Relaxed surfaces of Mg2SbGaTe2 (P3m1)

Miller indices refer to the conventional cell with roughly a = 4.4 Å, c = 11.1 Å. A slab's termination, or an adsorbate's site, needn't be the most stable one. Unless it was free, the lattice is the bulk crystal's, which may come from another functional.

A (01-14) slab (5 Ga, 10 Mg, 5 Sb and 10 Te atoms), relaxed in r2SCAN+rVV10 with the first 6 atoms held:
30
Lattice="4.4392 0 0 0 19.0013 0 0 0 23.5212" pbc="T T F"
Mg 2.22 3.101 11.703
Sb 0 7.871 11.676
Te 0 1.45 11.796
Ga 2.22 9.382 11.776
Te 0 14.082 11.845
Mg 2.22 15.717 11.774
Sb 0 1.687 7.007
Te 0 13.953 7.014
Te 0 7.536 7.072
Mg 2.22 15.341 7.699
Ga 2.22 2.864 7.794
Mg 2.22 8.869 7.826
Mg 0 0.093 9.32
Mg 0 12.618 9.415
Sb 2.22 4.842 9.525
Ga 0 6.308 9.47
Te 2.22 17.355 9.534
Te 2.22 10.968 9.576
Sb 2.22 10.97 13.908
Te 2.22 4.667 14.028
Ga 0 12.433 14
Mg 0 6.335 14.11
Te 2.22 17.275 14.095
Mg 0 0.012 14.198
Ga 2.22 15.11 15.572
Mg 2.22 2.694 15.895
Mg 2.22 8.978 15.867
Sb 0 13.874 16.273
Te 0 1.31 16.613
Te 0 7.627 16.577

A (11-20) slab (5 Ga, 10 Mg, 5 Sb and 10 Te atoms), relaxed in r2SCAN+rVV10:
30
Lattice="7.689 0 0 0 11.1611 0 0 0 23.1984" pbc="T T F"
Te 6.389 6.234 6.902
Te 1.266 10.142 6.855
Sb 3.76 2.952 7.015
Mg 1.043 7.521 7.532
Mg 3.594 0.225 7.602
Ga 6.091 3.777 7.809
Mg 5.24 7.212 9.243
Mg 0.126 11.024 9.226
Te 5.232 9.995 9.329
Sb 0.139 2.705 9.445
Ga 2.693 3.544 9.359
Te 2.639 6.281 9.376
Sb 3.915 2.734 11.599
Ga 6.471 3.535 11.599
Te 6.462 6.269 11.599
Mg 1.366 7.314 11.599
Te 1.345 10.094 11.599
Mg 3.981 11.032 11.599
Sb 0.139 2.705 13.754
Ga 2.693 3.544 13.839
Te 2.639 6.281 13.822
Te 5.232 9.995 13.869
Mg 5.24 7.212 13.955
Mg 0.126 11.024 13.972
Ga 6.091 3.777 15.39
Mg 3.594 0.225 15.597
Mg 1.043 7.521 15.666
Sb 3.76 2.952 16.184
Te 6.389 6.234 16.296
Te 1.266 10.142 16.343

A (01-13) slab (5 Ga, 10 Mg, 5 Sb and 10 Te atoms), relaxed in r2SCAN+rVV10 with the first 10 atoms held:
30
Lattice="4.4392 0 0 -2.2196 16.0496 0 0 0 26.9995" pbc="T T F"
Te 0 8.077 11.659
Mg 2.22 9.706 11.819
Te 0 14.39 12.507
Mg 2.22 16.037 12.648
Sb 2.22 4.714 13.292
Ga 0 6.196 13.603
Te 2.22 10.84 14.333
Mg 0 12.468 14.493
Te 0 1.103 15.18
Mg 2.22 2.75 15.321
Te 0 8.559 6.985
Mg 2.22 9.795 7.836
Sb 0 15.392 7.866
Ga 0 0.361 8.836
Te 2.22 5.115 8.777
Mg 0 6.722 9.071
Mg 0 13.391 9.831
Te 2.22 11.666 9.865
Sb 0 2.082 10.832
Ga 2.22 3.548 10.826
Sb 0 7.575 15.898
Ga 2.22 8.989 16.268
Te 0 13.66 17.028
Mg 2.22 15.335 17.299
Mg 0 5.382 17.485
Te 2.22 3.91 18.029
Ga 0 11.351 18.263
Sb 2.22 10.028 18.756
Mg 2.22 1.552 19.418
Te 0 0.144 19.944

A (10-10) slab (8 Ga, 16 Mg, 8 Sb and 16 Te atoms), relaxed in r2SCAN+rVV10 with the first 16 atoms held:
48
Lattice="8.8784 0 0 0 11.1611 0 0 0 28.4164" pbc="T T F"
Mg 2.22 7.336 12.286
Mg 6.659 7.336 12.286
Te 2.22 10.099 12.286
Te 6.659 10.099 12.286
Sb 0 2.806 13.567
Sb 4.439 2.806 13.567
Mg 0 11.143 13.567
Mg 4.439 11.143 13.567
Ga 2.22 3.612 14.849
Ga 6.659 3.612 14.849
Te 2.22 6.318 14.849
Te 6.659 6.318 14.849
Mg 0 7.336 16.13
Mg 4.439 7.336 16.13
Te 0 10.099 16.13
Te 4.439 10.099 16.13
Te 2.201 6.385 6.892
Te 6.661 6.395 6.887
Mg 4.43 7.65 8.048
Ga 5.679 4.421 8.145
Te 4.435 10.362 8.106
Ga 3.184 4.411 8.151
Te 8.876 10.149 8.181
Mg 8.872 7.407 8.281
Mg 2.208 10.964 9.539
Mg 6.663 10.959 9.539
Sb 2.207 2.739 9.916
Sb 6.68 2.739 9.882
Te 4.44 6.382 10.868
Ga 8.87 3.728 11.037
Te -0.001 6.389 10.954
Ga 4.456 3.642 11.088
Sb 2.224 2.812 17.337
Mg 6.659 0.048 17.385
Mg 2.22 11.147 17.386
Sb 6.658 2.852 17.51
Te 4.512 6.33 18.748
Te 8.799 6.324 18.747
Ga 0.096 3.442 18.786
Ga 4.345 3.453 18.792
Mg 6.658 7.807 19.448
Mg 2.214 7.476 19.491
Te 2.223 10.097 20.093
Te 6.66 10.418 20.21
Mg 0.151 0.625 20.701
Mg 4.293 0.631 20.701
Sb 0.775 3.205 21.342
Sb 3.673 3.209 21.349
